Relaxed point defects in Y3ZrO6 (R-3)

Each is one defect in a periodic cell, named by the atoms that it adds and removes. Nearby atoms may have rearranged, and its site needn't be the most stable one. Unless it was free, the lattice is the bulk crystal's, which may come from another functional.

One Zr vacancy (O48Y24Zr7), relaxed in r2SCAN:
79
Lattice="0 0 -11.1702 -9.477 5.4716 -3.7234 0 10.9432 3.7234" pbc="T T T"
O -8.448 6.713 -13.591
Zr -9.44 10.95 -12.749
Y -7.11 5.109 -12.571
O -8.671 9.091 -12.069
Zr -4.766 8.25 -11.159
Zr -9.435 16.349 -11.163
O -7.321 5.242 -10.487
O -1.139 3.97 -10.299
O -5.977 11.954 -10.263
Y -3.348 4.61 -9.858
O -4.2 6.712 -9.855
O -6.422 8.477 -9.94
O -8.89 14.808 -9.859
Y -8.769 8.77 -9.784
Y -8.146 12.606 -9.848
O -3.774 9.445 -9.726
O -3.163 2.488 -8.993
Y -6.36 6.36 -8.89
Y -2.415 7.849 -8.87
Y -0.918 2.179 -8.847
O -5.347 4.257 -8.817
Y -5.691 10.323 -8.772
O -7.884 10.649 -8.585
O -2.017 5.683 -8.391
O -6.629 13.855 -8.373
O -4.055 11.878 -8.263
O -8.187 7.322 -8.119
Zr -4.69 2.741 -7.544
O -1.044 2.149 -6.74
O -2.847 7.884 -6.658
O -5.8 6.68 -6.623
O -5.445 9.829 -6.617
O -3.664 4.036 -6.274
Y -2.11 5.683 -6.191
O -1.607 11.115 -6.122
Y -3.856 11.439 -6.104
O -8.434 12.201 -6.072
Y -7.103 14.073 -6.111
Y -7.974 7.336 -6.031
O -8.838 9.438 -5.912
Zr -4.695 8.088 -5.571
O -5.716 12.383 -5.177
Y -1.444 9.01 -5.067
Y -2.521 2.347 -5.016
Y -5.484 4.738 -5.024
O -7.781 5.19 -5.007
Y -7.108 10.644 -5.03
O -0.634 6.937 -4.908
O -1.106 4.145 -4.764
O -3.61 9.636 -4.576
O -3.968 6.467 -4.455
O -6.506 8.419 -4.493
O -8.545 14.443 -4.468
Zr -0.015 5.438 -3.601
O -1.265 9.156 -2.975
O -7.57 10.703 -2.897
O -5.437 4.6 -2.824
O -2.762 2.487 -2.728
O -4.088 12.101 -2.656
O -6.287 13.909 -2.538
Y -8.513 14.205 -2.375
Y -3.785 6.054 -2.258
Y -7.051 8.562 -2.32
Y -3.157 10.053 -2.319
O -1.571 5.711 -2.205
O -5.71 6.974 -1.358
O -5.29 9.748 -1.352
O -0.558 1.474 -1.279
Y -1.434 3.597 -1.283
Y -0.786 7.748 -1.338
Y -5.982 11.942 -1.312
O -3.085 7.976 -1.196
O -8.137 12.522 -0.895
O -3.607 4.261 -0.839
O -2.309 11.171 -0.662
O -0.711 7.207 0.923
Y -2.359 11.245 1.447
Zr -4.788 13.633 1.591
O -0.994 9.635 2.389
